Relaxed structures from a DFT study of gaseous HCN; name: hydrogen cyanide

They can include metastable forms and fragments. An ion may have rearranged or come apart. Learned potentials proposed many of the starting structures.

The neutral form of the molecule with SMILES C#N (1 C, 1 H and 1 N atoms, singlet), relaxed in ωB97X-D3(BJ):
3
pbc="F F F"
C -0.022 -0.013 -0.001
N 0.971 0.555 0.057
H -0.949 -0.543 -0.055

The cation of the molecule with SMILES C#N (1 C, 1 H and 1 N atoms, charge +1, doublet), relaxed in ωB97X-D3(BJ):
3
pbc="F F F"
C -0.032 -0.018 -0.003
N 1.015 0.575 0.086
H -0.982 -0.557 -0.083
